Relaxed structures from a DFT study of these cases:
- an O vacancy with added 2 F near the interface of orthorhombic Hf0.5Zr0.5O2(100) on amorphous SiO2
- an O vacancy near the interface of orthorhombic Hf0.5Zr0.5O2(100) on amorphous SiO2

They can include metastable forms and reference structures, such as a clean host or a free molecule. Learned potentials proposed many of the starting structures, and made any amorphous part.

A periodic cell (F2Hf25O173Si37Zr25), relaxed in r2SCAN:
262
Lattice="11.3069 0 0 0.0483 11.343 0 0 0 25.8547" pbc="T T T"
O 11.185 10.276 0.037
O 6.731 1.071 0.171
O 2.872 6.002 0.166
O 4.942 7.656 0.215
O 7.266 8.841 0.231
O 9.311 1.886 0.277
O 0.342 6.777 0.303
O 4.882 4.117 0.396
O 2.45 10.917 0.37
Zr 2.43 1.849 0.948
Zr 9.117 4.124 0.942
Hf 1.093 4.972 0.936
Hf 3.561 9.296 1.041
Zr 11.306 8.606 1.177
Zr 4.655 5.843 1.287
Zr 6.845 10.69 1.269
Hf 10.475 0.623 1.435
Hf 5.922 2.787 1.361
Hf 8.241 7.409 1.386
O 8.811 10.751 1.734
O 4.263 1.605 1.766
O 10.923 3.691 1.821
O 6.607 6.21 1.844
O 1.871 8.451 1.873
O 7.705 3.332 2.427
O 2.043 3.433 2.432
O 5.327 10.1 2.395
O 0.954 1.107 2.452
O 9.922 7.941 2.547
O 8.911 5.626 2.577
O 3.234 5.607 2.67
O 4.175 7.938 2.651
O 11.055 10.248 2.683
O 6.497 1.035 2.752
O 0.719 6.14 2.924
O 7.498 8.704 2.944
O 5.309 4.048 2.997
O 3.026 10.743 3.019
O 9.803 1.632 3.107
Zr 4.607 0.524 3.613
Zr 0.284 2.876 3.614
Zr 7.081 5.139 3.647
Zr 2.441 7.349 3.617
Zr 9.29 9.718 3.716
Hf 7.968 1.836 4.02
Hf 3.454 4.106 4.023
Hf 10.329 6.324 4.009
Hf 5.668 8.616 3.953
Hf 1.276 10.908 3.977
O 3.525 2.018 4.448
O 10.356 4.267 4.506
O 5.849 6.56 4.456
O 1.268 8.822 4.492
O 8.123 11.125 4.526
O 0.535 1.31 5.02
O 5.098 10.367 5.027
O 7.322 3.587 5.059
O 2.782 5.845 5.127
O 9.599 8.121 5.052
O 1.705 3.587 5.231
O 8.498 5.861 5.22
O 3.971 8.115 5.258
O 10.74 10.413 5.276
O 6.221 1.324 5.35
O 4.719 4.286 5.71
O 0.215 6.555 5.707
O 6.995 8.841 5.663
O 2.513 11.117 5.702
O 9.199 2.052 5.755
Zr 2.343 1.835 6.284
Zr 9.141 4.119 6.298
Zr 4.611 6.383 6.285
Zr 0.109 8.665 6.272
Zr 6.891 10.919 6.294
Hf 10.4 0.671 6.606
Hf 8.157 7.466 6.593
Hf 3.69 9.721 6.608
Hf 5.9 2.918 6.664
Hf 1.402 5.176 6.66
O 6.472 6.272 7.103
O 1.964 8.606 7.122
O 4.175 1.786 7.187
O 10.983 4.022 7.161
O 8.713 10.889 7.187
O 0.856 1.173 7.576
O 9.927 8.003 7.648
O 7.668 3.474 7.724
O 3.186 5.702 7.693
O 5.44 10.281 7.664
O 11.073 10.266 7.839
O 2.034 3.44 7.941
O 8.822 5.733 7.855
O 4.319 8.027 7.861
O 6.569 1.204 8.004
O 0.788 6.321 8.333
O 7.556 8.628 8.322
O 9.805 1.806 8.433
O 5.288 4.007 8.414
O 3.104 10.872 8.364
Zr 0.215 2.941 8.949
Zr 6.992 5.268 8.922
Zr 2.538 7.5 8.88
Zr 9.268 9.797 8.898
Zr 4.778 0.699 8.974
Hf 10.249 6.492 9.191
Hf 1.266 10.892 9.152
Hf 3.477 4.098 9.342
Hf 5.742 8.769 9.289
Hf 7.973 1.982 9.366
O 5.762 6.679 9.675
O 1.242 8.835 9.653
O 10.389 4.424 9.866
O 3.592 2.037 10.008
O 8.353 11.337 10.027
O 0.736 1.303 10.064
O 2.776 5.888 10.238
O 9.639 8.23 10.247
O 5.18 10.523 10.273
O 7.358 3.757 10.417
O 8.467 6.034 10.423
O 10.763 10.468 10.395
O 3.935 8.275 10.534
O 1.674 3.606 10.645
O 6.234 1.513 10.653
O 4.728 4.37 11.031
O 0.066 6.645 10.991
O 7.049 9.005 10.953
O 2.304 10.922 11.116
O 9.209 2.264 11.172
Zr 4.524 6.484 11.434
Zr 2.212 1.665 11.533
Zr 9.097 4.335 11.527
Zr 0.184 8.75 11.472
Hf 9.948 0.445 11.707
Zr 6.748 11.015 11.713
Hf 1.29 5.343 11.793
Hf 8.281 7.624 11.855
Hf 5.94 3.108 12.115
O 6.444 6.432 12.172
O 1.895 8.33 12.28
Hf 3.395 9.618 12.302
F 0.34 1.454 12.453
O 10.901 4.061 12.592
O 8.454 11.136 12.659
O 3.094 5.84 12.78
O 9.931 8.264 12.898
O 3.489 1.038 12.976
O 8.831 5.87 13.031
O 10.982 10.427 13.004
O 5.203 10.453 13.13
O 6.104 1.337 13.163
O 7.484 3.87 13.239
O 4.669 7.804 13.187
O 1.852 3.326 13.361
O 7.335 8.353 13.546
O 4.533 3.457 13.557
O 0.902 6.098 13.63
Si 6.155 7.298 13.588
Si 4.81 0.576 13.81
Si 0.263 3.436 13.914
Si 10.368 9.342 14.063
Si 7.859 5.201 14.173
O 2.726 9.965 14.171
Si 2.375 6.241 14.251
Si 3.184 3.584 14.399
O 10.83 2.175 14.57
O 6.546 6.087 14.644
O 0.354 8.761 14.824
O 2.961 5.003 15.13
F 0.339 4.368 15.165
O 2.631 7.537 15.154
Si 1.925 9 15.174
O 9.239 9.617 15.193
O 4.75 0.737 15.433
O 2.852 2.441 15.505
O 8.745 4.952 15.504
O 0.25 0.168 16.015
Si 10.882 1.621 16.095
Si 4.071 1.879 16.396
O 9.485 7.33 16.452
O 9.347 1.494 16.571
O 5.015 3.2 16.588
Si 9.223 8.918 16.674
O 1.835 9.553 16.716
Si 9.368 5.76 16.788
O 0.367 2.602 17.124
Si 0.557 10.424 17.196
O 10.739 5.075 17.284
O 7.445 3.095 17.372
O 7.803 9.124 17.486
O 10.487 9.575 17.469
Si 5.986 3.594 17.818
O 3.627 1.407 17.887
Si 8.611 2.117 17.865
Si 11.033 3.72 18.119
O 8.488 5.564 18.101
O 5.99 5.159 18.261
O 0.883 11.283 18.533
O 7.983 0.895 18.698
O 9.694 2.992 18.708
Si 7.057 8.893 18.939
O 5.534 2.705 19.088
Si 7.262 5.805 19.077
O 5.432 9.012 19.172
O 0.681 4.135 19.345
Si 4.218 1.812 19.361
O 7.3 7.373 19.393
O 1.16 6.79 19.648
Si 8.412 0.037 19.994
O 7.722 9.948 19.97
Si 0.289 10.888 19.985
O 10.036 11.184 20.033
O 4.67 0.477 20.125
O 0.526 9.308 20.08
Si 1.117 5.318 20.34
O 3.041 8.578 20.328
O 3.268 2.619 20.414
O 7.455 5.025 20.474
Si 1.497 8.123 20.521
Si 4.635 8.712 20.578
O 2.611 5.07 20.879
O 0.931 0.387 21.16
O 5.053 4.348 21.21
O 8.027 0.891 21.284
O 5.176 7.384 21.341
Si 3.542 3.887 21.423
Si 4.648 0.1 21.704
Si 6.548 4.579 21.733
O 0.173 5.403 21.666
O 4.945 9.859 21.684
O 1.064 7.834 22.059
O 7.148 3.206 22.309
O 3.236 0.422 22.361
Si 7.219 1.609 22.446
O 5.752 0.94 22.532
Si 1.663 0.634 22.562
Si 0.446 6.53 22.812
O 6.471 5.734 22.87
Si 5.447 6.995 22.894
O 3.339 3.671 23.021
O 1.366 2.116 23.146
O 4.068 6.667 23.652
O 10.395 6.729 23.661
O 6.16 8.205 23.73
O 1.223 10.902 23.681
O 8.076 1.359 23.801
O 1.602 6.157 23.866
Si 2.483 2.838 24.12
Si 2.804 6.926 24.661
O 3.296 1.725 24.948
O 2.639 8.459 25.152
Si 5.881 8.677 25.234
Si 7.928 1.9 25.289
Si 10.192 6.44 25.258
Si 1.141 11.101 25.265
O 1.864 3.58 25.479
O 10.686 4.791 25.515
O 7.44 3.407 25.636
O 5.21 10.104 25.615
O 0.597 1.229 25.781
O 8.643 5.902 25.81
O 9.693 7.991 25.838

A periodic cell (F2Hf25O173Si37Zr25, charge +1, net moment 1 μB), relaxed in r2SCAN:
262
Lattice="11.3069 0 0 0.0483 11.343 0 0 0 25.8547" pbc="T T T"
O 2.82 5.987 0.05
O 11.179 10.268 0.041
O 6.74 1.088 0.171
O 4.708 7.787 0.223
O 9.313 1.901 0.283
O 0.34 6.767 0.266
O 7.166 8.818 0.255
O 2.448 10.853 0.334
O 4.87 4.177 0.409
Zr 9.103 4.136 0.947
Zr 2.439 1.857 0.969
Hf 1.06 4.959 0.951
Zr 4.62 5.934 1.238
Zr 11.331 8.59 1.174
Zr 6.878 10.727 1.277
Hf 10.489 0.627 1.432
Hf 5.914 2.826 1.356
Hf 8.232 7.426 1.379
Hf 3.658 9.544 1.357
O 1.964 8.445 1.738
O 8.827 10.749 1.713
O 4.278 1.604 1.785
O 10.913 3.703 1.837
O 6.561 6.258 1.821
O 2.036 3.447 2.442
O 7.705 3.354 2.426
O 0.976 1.107 2.462
O 9.933 7.954 2.539
O 5.386 10.148 2.478
O 3.222 5.627 2.606
O 8.883 5.655 2.575
O 6.526 1.069 2.746
O 4.198 7.979 2.745
O 11.075 10.252 2.677
O 0.715 6.184 2.892
O 5.315 4.039 3.017
O 7.521 8.706 2.965
O 3.062 10.752 3.012
O 9.817 1.633 3.105
Zr 0.286 2.889 3.633
Zr 7.071 5.153 3.649
Zr 2.438 7.351 3.627
Zr 4.696 0.597 3.689
Zr 9.306 9.726 3.721
Hf 7.995 1.861 4.025
Hf 3.461 4.128 4.006
Hf 10.32 6.345 4.009
Hf 5.715 8.622 4.024
Hf 1.273 10.934 3.998
O 3.527 2.042 4.445
O 10.364 4.287 4.499
O 5.872 6.572 4.478
O 1.29 8.839 4.451
O 8.13 11.14 4.522
O 0.539 1.327 5.027
O 7.332 3.608 5.059
O 2.799 5.861 5.092
O 9.612 8.137 5.052
O 5.106 10.389 5.057
O 1.714 3.604 5.229
O 8.513 5.877 5.224
O 6.206 1.344 5.323
O 4 8.124 5.307
O 10.772 10.426 5.27
O 4.717 4.297 5.707
O 0.243 6.577 5.68
O 7.018 8.864 5.693
O 2.527 11.132 5.691
O 9.206 2.064 5.756
Zr 2.352 1.855 6.299
Zr 9.145 4.136 6.311
Zr 4.622 6.389 6.312
Zr 0.121 8.675 6.279
Zr 6.904 10.946 6.316
Hf 10.406 0.683 6.624
Hf 8.174 7.473 6.615
Hf 3.701 9.735 6.63
Hf 5.901 2.943 6.673
Hf 1.405 5.189 6.659
O 6.484 6.286 7.111
O 1.968 8.621 7.117
O 4.189 1.793 7.184
O 10.993 4.037 7.157
O 8.728 10.893 7.185
O 0.869 1.181 7.574
O 9.949 8.008 7.645
O 7.675 3.487 7.724
O 3.183 5.716 7.682
O 5.461 10.288 7.678
O 11.08 10.276 7.84
O 2.045 3.449 7.937
O 8.832 5.743 7.862
O 4.321 8.04 7.885
O 6.585 1.214 7.984
O 0.791 6.328 8.326
O 7.573 8.625 8.336
O 9.818 1.815 8.428
O 5.29 4.022 8.405
O 3.115 10.886 8.367
Zr 7.002 5.277 8.939
Zr 2.544 7.506 8.895
Zr 9.28 9.8 8.912
Zr 4.798 0.705 8.982
Zr 0.231 2.95 8.957
Hf 10.261 6.496 9.205
Hf 1.276 10.895 9.16
Hf 5.751 8.771 9.307
Hf 7.987 1.986 9.372
Hf 3.484 4.103 9.356
O 5.767 6.682 9.681
O 1.244 8.838 9.651
O 10.399 4.428 9.869
O 3.608 2.042 10.012
O 8.36 11.339 10.022
O 0.756 1.311 10.058
O 2.781 5.893 10.237
O 9.65 8.234 10.252
O 5.186 10.53 10.28
O 7.368 3.758 10.413
O 8.477 6.036 10.431
O 10.772 10.475 10.401
O 3.944 8.281 10.543
O 6.244 1.515 10.64
O 1.688 3.607 10.642
O 4.74 4.377 11.026
O 0.078 6.648 10.995
O 7.058 9.008 10.961
O 2.3 10.918 11.116
O 9.215 2.26 11.169
Zr 4.525 6.492 11.446
Zr 2.229 1.659 11.536
Zr 9.101 4.334 11.537
Zr 0.196 8.755 11.484
Hf 9.954 0.443 11.72
Zr 6.754 11.013 11.719
Hf 1.289 5.337 11.803
Hf 8.288 7.625 11.871
Hf 5.942 3.105 12.113
O 6.447 6.439 12.174
O 1.908 8.332 12.281
Hf 3.401 9.631 12.329
F 0.35 1.455 12.44
O 10.906 4.04 12.586
O 8.461 11.127 12.662
O 3.098 5.828 12.783
O 9.941 8.264 12.903
O 3.497 0.982 12.973
O 8.833 5.864 13.038
O 10.995 10.426 13.013
O 5.232 10.436 13.144
O 6.107 1.331 13.152
O 7.483 3.868 13.232
O 4.67 7.804 13.195
O 1.857 3.29 13.352
O 4.521 3.428 13.539
O 0.905 6.086 13.635
Si 6.157 7.298 13.596
O 7.344 8.347 13.559
Si 4.827 0.559 13.818
Si 0.262 3.382 13.898
Si 10.382 9.339 14.073
Si 7.853 5.195 14.176
O 2.737 9.95 14.195
Si 2.378 6.221 14.259
Si 3.182 3.558 14.398
O 10.829 2.119 14.553
O 6.538 6.078 14.643
O 0.366 8.744 14.824
F 0.337 4.324 15.14
O 2.959 4.976 15.128
O 2.641 7.513 15.161
Si 1.934 8.975 15.19
O 9.255 9.622 15.201
O 4.771 0.727 15.438
O 2.861 2.413 15.502
O 8.728 4.935 15.509
O 0.246 0.126 16.044
Si 10.876 1.579 16.086
Si 4.085 1.869 16.399
O 9.46 7.32 16.432
O 9.34 1.472 16.564
O 5.025 3.195 16.577
Si 9.22 8.908 16.674
O 1.84 9.514 16.734
Si 9.364 5.751 16.782
O 0.373 2.572 17.089
O 10.745 5.063 17.244
Si 0.559 10.378 17.22
O 7.454 3.095 17.369
O 7.799 9.137 17.476
O 10.49 9.529 17.49
Si 5.996 3.604 17.804
O 3.644 1.411 17.895
Si 8.618 2.114 17.858
Si 11.048 3.705 18.069
O 8.516 5.565 18.119
O 6.005 5.174 18.223
O 0.898 11.199 18.575
O 7.987 0.903 18.704
O 9.715 2.987 18.684
Si 7.049 8.907 18.925
O 5.534 2.744 19.092
Si 7.265 5.816 19.059
O 5.421 9.037 19.156
O 0.738 4.123 19.26
Si 4.231 1.834 19.364
O 7.286 7.384 19.371
O 1.193 6.794 19.63
Si 8.405 0.04 19.998
O 7.709 9.954 19.968
Si 0.277 10.857 20.027
O 10.027 11.172 20.046
O 4.696 0.508 20.137
O 0.5 9.283 20.233
Si 1.085 5.305 20.282
O 3.277 2.632 20.422
O 3.038 8.596 20.351
O 7.433 5.038 20.462
Si 1.513 8.093 20.56
Si 4.636 8.742 20.564
O 2.518 5.039 20.965
O 0.914 0.408 21.171
O 5.013 4.424 21.218
O 8.012 0.899 21.286
O 5.193 7.416 21.322
Si 3.525 3.891 21.443
O 11.315 5.392 21.511
Si 4.652 0.119 21.71
Si 6.526 4.605 21.72
O 4.947 9.878 21.682
O 1.143 7.687 22.101
O 7.102 3.222 22.296
O 3.233 0.427 22.363
Si 7.208 1.627 22.443
Si 1.66 0.638 22.563
O 5.75 0.943 22.564
Si 0.372 6.39 22.736
O 6.485 5.77 22.862
Si 5.43 7 22.863
O 3.384 3.625 23.047
O 1.368 2.113 23.175
O 4.018 6.561 23.528
O 10.382 6.688 23.645
O 1.518 5.773 23.711
O 1.226 10.893 23.68
O 8.082 1.401 23.794
O 6.007 8.223 23.781
Si 2.496 2.821 24.14
Si 2.689 6.63 24.427
O 2.254 8.203 24.771
O 3.305 1.711 24.98
Si 10.178 6.438 25.248
Si 7.933 1.922 25.286
Si 5.754 8.729 25.281
Si 1.132 11.09 25.262
O 1.876 3.56 25.513
O 10.668 4.784 25.526
O 7.431 3.424 25.643
O 5.17 10.186 25.715
O 0.611 1.218 25.796
O 8.632 5.912 25.81
O 9.691 7.998 25.834

A periodic cell (F2Hf25O173Si37Zr25, charge +1, net moment 1 μB), relaxed in r2SCAN:
262
Lattice="11.3069 0 0 0.0483 11.343 0 0 0 25.8547" pbc="T T T"
O 9.685 7.993 0.004
O 11.182 10.278 0.035
O 6.727 1.071 0.165
O 2.876 6.009 0.159
O 4.951 7.648 0.213
O 7.266 8.841 0.248
O 9.302 1.888 0.296
O 0.342 6.781 0.315
O 4.865 4.106 0.413
O 2.443 10.915 0.374
Zr 9.113 4.125 0.944
Hf 1.092 4.974 0.935
Zr 2.425 1.845 0.951
Hf 3.555 9.282 1.022
Zr 11.293 8.61 1.184
Zr 4.644 5.84 1.286
Zr 6.829 10.691 1.268
Hf 10.465 0.613 1.438
Hf 5.913 2.776 1.366
Hf 8.23 7.4 1.393
O 8.797 10.742 1.745
O 4.251 1.595 1.788
O 10.918 3.691 1.833
O 6.597 6.191 1.853
O 1.864 8.446 1.871
O 7.692 3.323 2.438
O 2.03 3.415 2.45
O 5.313 10.095 2.402
O 0.935 1.096 2.477
O 8.899 5.611 2.582
O 4.168 7.917 2.638
O 9.91 7.931 2.557
O 6.489 1.024 2.749
O 3.215 5.589 2.668
O 11.042 10.238 2.685
O 0.704 6.13 2.936
O 5.291 4.022 3.018
O 7.48 8.679 2.962
O 9.791 1.617 3.123
O 3.007 10.735 3.059
Zr 4.596 0.516 3.62
Zr 0.264 2.858 3.617
Zr 7.059 5.118 3.645
Zr 2.427 7.335 3.603
Zr 9.269 9.704 3.712
Hf 5.643 8.6 3.948
Hf 7.952 1.816 4.019
Hf 3.427 4.081 4.021
Hf 10.307 6.307 4.006
Hf 1.252 10.895 3.988
O 3.488 1.988 4.48
O 10.333 4.242 4.524
O 5.817 6.538 4.465
O 1.236 8.798 4.492
O 8.085 11.101 4.532
O 5.063 10.344 5.04
O 0.507 1.296 5.072
O 7.3 3.561 5.071
O 2.749 5.82 5.13
O 9.57 8.097 5.055
O 1.678 3.56 5.248
O 8.466 5.835 5.216
O 3.934 8.094 5.243
O 6.176 1.301 5.34
O 10.703 10.395 5.268
O 4.687 4.258 5.721
O 0.173 6.518 5.724
O 6.956 8.814 5.677
O 2.454 11.086 5.749
O 9.164 2.014 5.775
Zr 2.305 1.809 6.301
Zr 9.115 4.09 6.291
Zr 4.572 6.358 6.267
Zr 0.084 8.636 6.253
Zr 6.858 10.892 6.281
Hf 10.382 0.641 6.621
Hf 8.119 7.429 6.577
Hf 3.649 9.681 6.607
Hf 5.868 2.892 6.651
Hf 1.359 5.139 6.661
O 6.433 6.232 7.102
O 1.934 8.543 7.114
O 4.142 1.751 7.203
O 10.95 3.962 7.188
O 8.688 10.844 7.189
O 9.888 7.973 7.646
O 0.836 1.139 7.685
O 7.633 3.442 7.734
O 3.154 5.642 7.702
O 5.402 10.246 7.674
O 8.788 5.7 7.841
O 4.275 7.977 7.844
O 11.069 10.216 7.806
O 6.553 1.151 7.976
O 1.985 3.393 7.968
O 0.749 6.276 8.344
O 7.51 8.569 8.338
O 9.772 1.745 8.44
O 5.253 3.946 8.43
O 3.073 10.81 8.399
Zr 9.25 9.717 8.847
Zr 4.767 0.643 8.939
Zr 6.944 5.25 8.909
Zr 2.503 7.444 8.87
Zr 0.158 2.897 8.982
Hf 10.202 6.445 9.183
Hf 1.218 10.848 9.17
Hf 7.922 1.971 9.336
Hf 3.435 4.08 9.322
Hf 5.684 8.706 9.287
O 1.229 8.785 9.647
O 5.65 6.596 9.663
O 10.316 4.398 9.834
O 3.543 1.96 10.01
O 8.348 11.307 10.054
O 0.532 1.216 10.286
O 2.722 5.834 10.257
O 9.593 8.167 10.251
O 10.729 10.343 10.305
O 5.179 10.514 10.304
O 7.305 3.728 10.421
O 8.396 6.028 10.413
O 3.875 8.224 10.545
O 6.225 1.471 10.617
O 1.613 3.541 10.648
O 0.028 6.572 11.007
O 6.84 8.86 10.961
O 9.236 2.262 11.079
O 4.648 4.301 11.05
O 2.272 10.864 11.118
Zr 4.467 6.421 11.449
Zr 0.132 8.672 11.445
Hf 9.914 0.403 11.525
Zr 2.255 1.577 11.489
Zr 9.011 4.347 11.497
Zr 6.717 10.957 11.69
Hf 1.245 5.277 11.819
Hf 8.245 7.657 11.897
Hf 5.907 3.069 12.107
F 8.575 9.959 12.134
O 6.388 6.375 12.168
O 1.821 8.271 12.319
Hf 3.369 9.508 12.31
O 10.859 3.976 12.493
O 8.345 0.697 12.781
F 0.216 1.549 12.786
O 2.983 5.834 12.828
O 10.887 10.444 12.926
O 3.382 0.928 13.023
O 8.77 5.843 13.002
O 10.018 8.121 12.952
O 5.95 1.282 13.09
O 5.189 10.377 13.11
O 7.47 3.814 13.225
O 4.612 7.742 13.194
O 1.892 3.243 13.301
Si 0.282 3.043 13.539
O 4.516 3.422 13.561
Si 6.095 7.216 13.595
O 7.28 8.266 13.608
Si 4.733 0.477 13.813
O 0.789 5.753 13.792
Si 10.364 9.324 14.016
Si 7.816 5.16 14.158
O 2.787 9.86 14.198
Si 2.262 6.111 14.329
Si 3.183 3.502 14.419
O 6.467 5.987 14.629
O 0.356 8.845 14.816
O 11.015 2.708 14.938
O 9.215 9.631 15.113
O 2.903 4.888 15.182
O 2.5 7.433 15.193
Si 1.923 8.953 15.2
O 4.747 0.649 15.433
O 2.861 2.342 15.499
O 8.719 4.984 15.478
O 0.396 0.301 15.983
Si 11.071 1.752 16.261
Si 4.101 1.814 16.398
O 9.54 7.366 16.412
O 5.06 3.136 16.529
Si 9.23 8.955 16.611
O 9.524 1.539 16.655
Si 9.426 5.782 16.717
O 1.84 9.558 16.718
O 10.817 5.015 17.048
Si 0.584 10.488 17.151
O 7.502 3.076 17.307
O 0.556 2.635 17.352
O 7.809 9.152 17.415
O 10.482 9.68 17.371
Si 6.041 3.582 17.743
O 3.673 1.389 17.901
Si 8.691 2.174 17.887
Si 11.086 3.826 18.137
O 6.096 5.161 18.124
O 8.635 5.592 18.094
O 0.89 11.325 18.503
O 8.043 0.967 18.724
O 9.729 3.117 18.713
Si 7.091 8.92 18.887
O 5.561 2.757 19.045
Si 7.333 5.813 18.99
O 5.479 9.083 19.18
O 0.675 4.349 19.342
O 7.305 7.383 19.286
Si 4.261 1.852 19.364
O 1.306 6.918 19.694
O 7.825 9.944 19.898
Si 8.452 0.06 19.994
Si 0.326 10.956 19.976
O 0.551 9.378 20.089
O 10.081 11.28 20.06
O 4.734 0.544 20.157
O 3.295 2.661 20.401
O 7.472 5.052 20.4
Si 1.176 5.453 20.377
O 3.097 8.764 20.417
Si 1.567 8.253 20.582
Si 4.707 8.809 20.607
O 2.637 5.103 20.938
O 0.999 0.447 21.138
O 5.088 4.359 21.203
O 7.989 0.835 21.307
O 5.197 7.445 21.339
Si 3.576 3.909 21.436
Si 4.704 0.164 21.737
Si 6.595 4.608 21.681
O 0.182 5.542 21.657
O 5.097 9.94 21.709
O 1.102 7.948 22.111
O 7.239 3.247 22.244
O 3.27 0.406 22.381
Si 7.245 1.655 22.443
Si 1.7 0.653 22.562
O 5.747 1.066 22.579
O 6.517 5.764 22.818
Si 0.463 6.63 22.829
Si 5.478 7.011 22.877
O 3.391 3.673 23.037
O 1.407 2.134 23.154
O 4.102 6.663 23.645
O 10.41 6.784 23.683
O 6.185 8.207 23.737
O 1.225 10.927 23.676
O 8.101 1.407 23.8
O 1.618 6.191 23.859
Si 2.519 2.852 24.131
Si 2.836 6.93 24.649
O 3.314 1.733 24.972
O 2.668 8.464 25.144
Si 5.891 8.673 25.236
Si 7.925 1.909 25.294
Si 10.193 6.449 25.267
Si 1.136 11.106 25.261
O 1.876 3.586 25.488
O 10.686 4.797 25.521
O 5.213 10.099 25.62
O 7.431 3.412 25.654
O 0.593 1.231 25.796
O 8.642 5.903 25.814
